Relaxed structures: amorphous C49Si35N16 at 2.372 g/cm³

A learned potential made each cell by melting and quenching, and DFT then relaxed it at 0 K.

A cell of the glass, at a fixed density (49 C, 16 N and 35 Si atoms), relaxed in r2SCAN+rVV10:
100
Lattice="10.7924 0 0 0 10.7924 0 0 0 10.7924" pbc="T T T"
N 6.46 8.452 0.073
C 3.057 9.474 0.112
C 4.082 5.422 0.279
Si 6.405 6.727 0.274
C 2.722 0.098 0.352
C 10.517 5.299 0.35
C 10.594 8.882 0.603
C 8.171 10.652 0.651
Si 4.07 1.226 1.077
Si 0.277 3.764 1.136
C 6.442 2.634 1.195
N 1.997 3.661 1.239
Si 9.202 6.29 1.205
C 10.006 7.954 1.156
C 3.352 8.692 1.164
Si 6.756 9.625 1.316
C 5.305 0.006 1.792
C 8.606 0.378 1.881
Si 4.328 6.175 1.947
N 6.02 6.333 1.911
C 7.337 2.426 2.037
C 3.48 7.899 2.195
C 8.278 1.55 2.615
N 3.723 2.211 2.551
Si 2.864 3.678 2.736
N 10.42 3.745 2.732
N 8.613 5.989 2.787
C 7.087 8.702 3.016
C 5.084 0.014 3.14
N 3.732 5.136 3.102
Si 7.082 6.846 3.152
Si 9.404 10.1 3.233
Si 9.046 4.513 3.588
C 8.972 1.698 3.881
C 8.327 8.899 3.862
Si 3.955 1.252 3.981
Si 3.183 8.547 4.01
C 10.126 0.799 4.066
N 7.48 3.943 4.219
Si 5.633 9.413 4.154
Si 0.458 3.172 4.267
N 2.037 3.881 4.277
C 0.57 1.249 4.436
Si 3.119 5.27 4.715
Si 2.102 0.121 4.826
C 6.776 6.686 4.999
Si 8.416 2.805 5.235
C 9.923 3.984 5.247
Si 6.442 4.813 5.323
C 2.937 7.134 5.25
Si 8.439 7.9 5.425
Si 4.932 6.942 5.713
C 6.092 10.457 5.704
C 5.372 0.75 5.818
C 4.515 1.745 5.789
C 4.607 5.037 5.827
C 10.074 7.048 6.072
Si 10.379 5.213 6.494
N 8.513 9.254 6.541
Si 1.994 7.753 6.848
C 0.077 7.89 6.849
C 2.502 10.745 6.768
C 6.995 3.897 6.886
Si 7.021 9.842 7.104
N 1.157 4.957 7.185
Si 3.334 1.601 7.35
C 4.263 4.653 7.305
C 2.475 9.554 7.421
C 7.972 4.577 7.455
C 5.229 7.459 7.45
Si 2.526 3.777 7.575
C 8.989 5.292 7.831
Si 9.627 8.994 7.82
C 6.094 8.385 7.867
Si 5.571 3.377 8.081
Si 4.269 6.216 8.438
C 2.523 7.04 8.567
N 7.293 10.465 8.744
C 4.411 2.111 8.815
Si 1.355 5.589 8.831
N 8.656 8.044 8.942
N 10.004 10.351 8.913
Si 2.418 8.823 9.203
N 2.2 4.132 9.266
Si 8.986 6.431 9.311
Si 7.103 8.796 9.33
C 6.696 3.194 9.647
Si 8.577 0.34 9.705
C 8.011 2.959 9.759
C 10.662 5.856 9.9
C 9.072 2.21 9.961
Si 0.453 9.836 9.99
C 4.946 5.992 10.154
C 4.437 2.409 10.35
C 0.592 1.514 10.638
C 1.486 0.537 10.681
C 10.374 2.358 10.663
Si 3.087 3.917 10.678
N 7.996 6.147 10.733
C 5.845 2.806 10.752

A cell of the glass, at a fixed density (49 C, 16 N and 35 Si atoms), relaxed in r2SCAN+rVV10:
100
Lattice="10.7924 0 0 0 10.7924 0 0 0 10.7924" pbc="T T T"
Si 0.802 0.661 0.097
Si 3.521 5.075 0.103
C 3.924 2.431 0.291
Si 6.472 5.062 0.811
C 1.673 7.344 0.752
C 0.026 2.884 0.895
C 8.79 8.182 1.018
C 7.964 2.897 1.069
C 3.548 3.412 1.095
C 2.816 6.515 1.11
Si 9.342 1.727 1.421
Si 1.938 9.517 1.592
N 0.925 0.133 1.764
C 7.047 3.581 1.837
C 0.61 3.763 1.832
N 6.272 6.417 1.964
Si 7.276 7.857 2.039
C 1.075 7.863 2.097
Si 9.955 7.725 2.249
Si 4.33 9.701 2.179
C 3.22 6.668 2.46
Si 2.292 3.325 2.553
C 6.149 9.204 2.553
C 0.116 4.513 2.912
N 9.635 1.399 3.084
Si 0.532 0.855 3.236
Si 4.968 6.264 3.224
C 1.996 7.251 3.233
N 1.962 1.863 3.466
Si 6.885 3.787 3.675
C 8.599 7.658 3.671
C 6.549 9.902 3.712
N 5.373 4.633 3.928
C 4.158 10.504 3.874
N 2.68 4.374 3.984
Si 1.325 5.484 3.96
C 8.335 6.364 4.066
C 8.211 5.089 4.202
C 5.566 10.695 4.349
Si 9.934 4.35 4.439
C 2.115 8.042 4.501
Si 3.073 1.112 4.556
Si 8.868 1.593 4.643
N 7.202 2.294 4.69
C 5.041 7.518 4.672
Si 8.043 9.234 4.765
Si 4.098 3.972 4.865
Si 3.72 8.908 4.956
N 4.317 2.263 5.102
Si 0.422 10.293 5.121
N 9.903 2.845 5.343
N 0.171 5.457 5.277
C 1.121 8.611 5.306
Si 5.83 1.361 5.399
C 6.068 7.736 5.453
C 9.25 10.676 5.533
C 2.07 0.353 6.04
C 7.11 8.229 6.078
C 4.284 4.869 6.526
C 3.147 9.959 6.586
Si 10.751 2.558 6.834
C 1.644 1.529 6.893
Si 0.288 5.596 6.969
C 5.859 0.272 7.076
Si 1.797 8.496 7.173
N 1.606 6.615 7.252
Si 8.916 0.174 7.389
C 4.404 10.413 7.526
C 4.572 5.492 7.572
C 7.039 10.536 7.65
N 0.495 3.999 7.662
N 9.571 1.75 7.876
C 9.629 6.349 7.881
Si 7.175 8.655 7.857
C 2.367 2.044 7.96
C 8.557 5.72 8.278
Si 2.811 6.204 8.348
Si 3.801 1.128 8.546
C 0.383 9.03 8.477
C 10.011 9.851 8.593
N 5.89 7.85 8.747
C 3.049 7.931 8.828
Si 9.253 7.973 8.761
Si 5.773 6.101 8.936
Si 4.533 8.993 8.918
Si 1.576 3.463 8.974
C 7.498 5.333 8.959
N 2.541 4.869 9.44
Si 9.631 2.143 9.589
Si 1.653 8.419 9.943
C 9.46 9.959 10.065
C 4.304 1.47 10.248
C 7.685 4.579 10.2
C 0.633 2.519 10.318
N 5.165 5.394 10.409
C 8.294 3.371 10.456
C 9.122 8.689 10.503
C 2.098 10.113 10.528
C 9.66 0.545 10.667
Si 4 10.432 10.752

A cell of the glass, at a fixed density (49 C, 16 N and 35 Si atoms), relaxed in r2SCAN+rVV10:
100
Lattice="10.7924 0 0 0 10.7924 0 0 0 10.7924" pbc="T T T"
C 9.676 0.802 0.084
Si 4.91 4.966 0.084
N 10.205 6.652 0.144
N 0.746 4.334 0.154
Si 7.731 4.534 0.169
C 5.82 9.14 0.233
C 2.631 2.166 0.39
N 7.43 6.288 0.433
C 0.83 9.129 0.588
Si 0.992 7.245 0.75
Si 2.336 10.25 1.047
Si 8.783 6.98 1.235
C 9.742 0.658 1.368
Si 4.433 9.033 1.399
C 8.741 3.843 1.635
Si 10.309 9.65 1.831
Si 0.578 4.531 1.944
C 4.688 4.982 1.93
C 8.702 8.714 1.889
Si 2.524 2.127 2.18
Si 9.311 2.234 2.217
C 9.552 4.772 2.428
C 1.299 6.315 2.424
N 2.184 0.449 2.488
C 4.449 3.833 2.523
N 1.171 3.098 2.716
C 9.279 6.103 2.763
C 4.891 8.145 2.883
C 7.997 9.093 2.983
C 4.044 2.709 3.069
Si 4.298 6.438 3.113
C 2.442 6.301 3.346
C 0.251 8.904 3.483
Si 10.708 6.982 3.633
Si 6.339 8.606 3.913
C 9.667 1.937 4.014
Si 1.837 0.297 4.169
Si 0.654 2.459 4.291
C 1.21 9.361 4.359
Si 8.321 10.086 4.546
C 2.228 6.12 4.739
C 9.144 0.989 4.848
Si 4.005 2.158 4.808
N 6.581 10.232 4.811
C 4.7 5.964 4.871
N 3.334 0.526 5.052
C 6.842 7.257 5.167
C 0.798 6.533 5.338
C 3.49 5.79 5.516
C 6.064 6.099 5.471
Si 1.894 8.042 5.486
N 5.519 2.162 5.617
C 8.901 8.715 5.715
C 2.75 3.14 5.798
C 1.393 3.298 5.758
C 8.138 7.462 5.801
Si 6.157 0.571 6.056
C 6.616 5.09 6.328
Si 4.002 10.489 6.39
C 8.706 6.409 6.61
Si 9.23 1.35 6.681
Si 5.79 3.453 6.8
C 7.918 5.26 6.889
C 3.039 8.099 6.915
C 3.367 5.633 6.979
Si 10.582 6.501 7.102
Si 9.785 9.181 7.222
C 7.443 1.212 7.333
N 9.751 2.902 7.294
C 10.364 0.08 7.381
Si 0.555 3.596 7.432
C 2.905 9.464 7.448
Si 3.464 3.767 7.462
C 3.269 6.827 7.651
C 7.015 2.618 7.953
Si 8.455 3.842 8.023
N 0.037 8.037 8.042
N 0.205 5.193 8.196
C 1.938 2.844 8.472
C 2.193 9.939 8.496
C 8.066 9.203 8.557
C 10.658 0.57 8.684
Si 7.813 0.243 8.894
Si 1.733 0.929 8.937
C 7.421 8.213 9.002
Si 1.145 8.609 9.38
Si 5.867 2.43 9.481
Si 3.389 6.469 9.477
C 9.535 0.762 9.559
N 8.858 4.413 9.638
Si 10.393 5.202 9.912
N 3.405 4.783 9.991
C 6.462 0.71 10.076
N 2.016 7.251 10.117
Si 2.148 3.609 10.161
N 4.994 6.58 10.185
Si 6.432 7.463 10.388
N 6.196 3.875 10.474
C 6.108 10.36 10.585
C 2.346 0.936 10.665

A cell of the glass, at a fixed density (49 C, 16 N and 35 Si atoms), relaxed in r2SCAN+rVV10:
100
Lattice="10.7924 0 0 0 10.7924 0 0 0 10.7924" pbc="T T T"
Si 3.685 1.859 0.116
Si 6.37 9.161 0.148
Si 6.872 6.329 0.175
N 3.69 3.601 0.489
Si 1.921 3.948 0.482
N 1.658 5.67 0.625
C 9.471 5.76 0.669
Si 2.951 6.825 0.69
C 8.601 10.742 0.736
C 5.709 0.065 0.827
C 6.624 4.669 1.027
N 0.04 8.218 1.103
Si 1.245 9.559 1.094
Si 7.271 1.014 1.159
N 6.485 7.755 1.162
C 9.122 4.604 1.311
Si 0.259 6.454 1.335
C 7.799 3.977 1.37
Si 4.829 4.493 1.54
N 3.212 1.041 1.599
N 4.319 6.167 1.552
C 2.768 8.504 1.605
C 7.987 2.585 1.777
N 0.606 0.186 1.937
N 1.115 3.122 1.854
Si 9.661 0.285 2.158
C 3.957 8.871 2.187
Si 4.395 10.711 2.199
Si 1.692 1.51 2.357
Si 5.289 7.431 2.373
C 9.084 2.081 2.534
Si 10.492 4.048 2.497
N 0.246 5.649 2.86
C 4.641 3.907 3.246
C 9.648 2.886 3.63
N 4.765 0.393 3.799
N 1.944 1.4 4.096
C 6.302 7.344 4.184
C 6.717 8.803 4.252
C 8.095 8.869 4.298
Si 8.852 10.488 4.29
C 4.457 3.524 4.404
Si 0.614 6.267 4.375
C 8.858 7.675 4.409
C 7.807 6.613 4.628
C 10.292 7.745 4.608
Si 3.505 1.098 4.831
Si 5.975 10.461 4.828
C 9.959 2.29 4.882
C 0.266 8.96 4.933
C 10.557 10.235 4.881
N 7.515 0.566 5.056
Si 0.561 1.044 5.132
Si 2.747 6.685 5.329
C 4.289 2.679 5.512
C 7.951 5.544 5.508
Si 5.107 7.041 5.656
Si 2.051 8.847 5.828
C 0.449 5.242 5.852
C 9.402 2.798 6.176
C 3.32 10.616 6.153
Si 9.534 4.712 6.299
Si 7.805 1.527 6.5
C 4.909 10.483 6.476
Si 6.411 5.32 6.627
C 1.61 5.64 6.599
C 4.752 2.855 6.804
N 0.828 1.129 6.862
Si 5.428 8.836 7.213
Si 5.568 1.265 7.428
C 5.285 4.062 7.415
Si 2.007 0.012 7.524
N 1.643 9.098 7.489
Si 10.205 1.801 7.641
C 2.159 5.765 7.801
N 8.758 0.806 7.866
C 7.241 8.867 7.855
C 6.757 6.463 8.067
C 7.701 7.58 8.057
C 9.522 5.026 8.194
C 10.212 4.078 8.783
Si 4.641 5.032 8.777
C 3.039 5.992 8.774
Si 9.248 6.717 8.823
Si 7.798 10.446 8.806
Si 1.427 8.395 9.02
C 0.082 2.948 9.053
C 6.015 0.71 9.175
C 5.88 6.379 9.246
N 10.551 7.814 9.206
Si 4.809 8.085 9.321
C 1.9 0.32 9.383
C 3.017 7.292 9.619
C 1.356 2.833 9.78
C 2.141 1.697 9.876
C 1.559 9.971 10.079
C 5.297 0.863 10.356
C 8.32 9.702 10.501
C 8.652 6.62 10.606
Si 9.581 8.281 10.642

A cell of the glass, at a fixed density (49 C, 16 N and 35 Si atoms), relaxed in r2SCAN+rVV10:
100
Lattice="10.7924 0 0 0 10.7924 0 0 0 10.7924" pbc="T T T"
C 6.479 5.43 0.19
C 8.774 2.301 0.326
Si 8.764 6.882 0.252
Si 4.178 9.212 0.517
N 3.906 5.058 0.843
C 2.718 1.926 0.932
Si 10.217 5.15 0.929
Si 2.913 6.467 1.006
Si 1.075 9.556 1.062
N 10.184 9.687 1.134
C 1.286 5.433 1.153
C 1.658 4.17 1.362
Si 3.327 0.356 1.615
C 6.554 5.275 1.58
C 2.068 2.941 1.733
C 7.883 0.116 1.811
C 8.972 2.375 1.767
C 8.16 7.097 2.108
C 4.713 8.284 2.097
N 4.075 7.061 2.235
Si 4.894 5.421 2.272
N 2.031 10.123 2.339
C 8.466 1.325 2.498
C 7.233 6.068 2.502
Si 9.234 9.675 2.553
Si 6.271 10.647 2.702
C 4.697 0.891 2.752
C 5.687 8.901 2.845
Si 9.82 3.676 2.9
C 8.565 8.002 3.069
Si 1.372 2.928 3.504
C 4.839 1.653 3.807
C 6.618 5.95 3.897
Si 1.479 10.397 3.927
C 5.381 5.19 4.005
N 1.08 1.313 4.108
C 10.365 9.912 4.199
Si 8.24 1.362 4.283
C 8.22 7.819 4.497
Si 6.502 8.864 4.484
C 6.962 10.747 4.497
C 8.583 3.177 4.726
C 2.514 3.9 4.818
Si 10.383 0.873 4.905
C 5.202 2.273 4.918
C 7.198 6.763 4.909
Si 4.532 4.038 5.109
N 2.549 9.739 5.174
Si 9.655 8.677 5.465
C 1.582 4.272 5.668
N 5.315 8.505 5.727
Si 6.177 0.889 5.861
N 8.461 3.68 5.939
N 0.407 7.899 6.037
Si 4.026 9.522 6.244
C 0.564 4.741 6.384
Si 6.057 7.066 6.422
Si 1.616 9.015 6.42
C 0.177 0.548 6.624
N 7.705 1.152 6.936
C 4.778 4.431 6.898
C 4.933 0.161 7.001
Si 9.591 4.556 7.033
Si 0.415 6.467 7.042
N 9.009 9.138 7.041
C 5.01 5.709 7.325
N 9.505 6.244 7.332
Si 7.64 2.812 7.443
C 0.988 10.769 7.371
C 2.976 8.812 7.644
C 4.369 1.224 7.848
Si 8.166 10.45 7.842
Si 5.162 2.975 8.008
C 6.967 7.468 8.015
Si 8.804 7.651 8.058
Si 5.989 9.973 8.341
N 8.908 3.603 8.363
C 1.326 6.798 8.635
Si 2.274 10.319 8.662
C 3.392 0.977 8.795
C 4.927 6.172 8.794
Si 3.206 7.331 8.813
C 6.382 6.758 9.041
N 1.715 3.133 9.511
C 0.543 3.176 9.508
N 8.894 10.671 9.452
N 4.602 3.304 9.616
C 0.603 7.448 9.619
C 9.858 7.84 9.673
C 6.326 0.098 9.995
Si 3.229 2.313 10.048
Si 9.562 3.478 10.017
C 1.183 9.828 10.047
Si 10.078 9.647 10.145
C 5.438 9.903 10.131
Si 4.877 4.872 10.239
C 7.139 6.359 10.207
C 2.958 7.904 10.568
C 1.47 8.286 10.571
Si 7.945 0.68 10.768
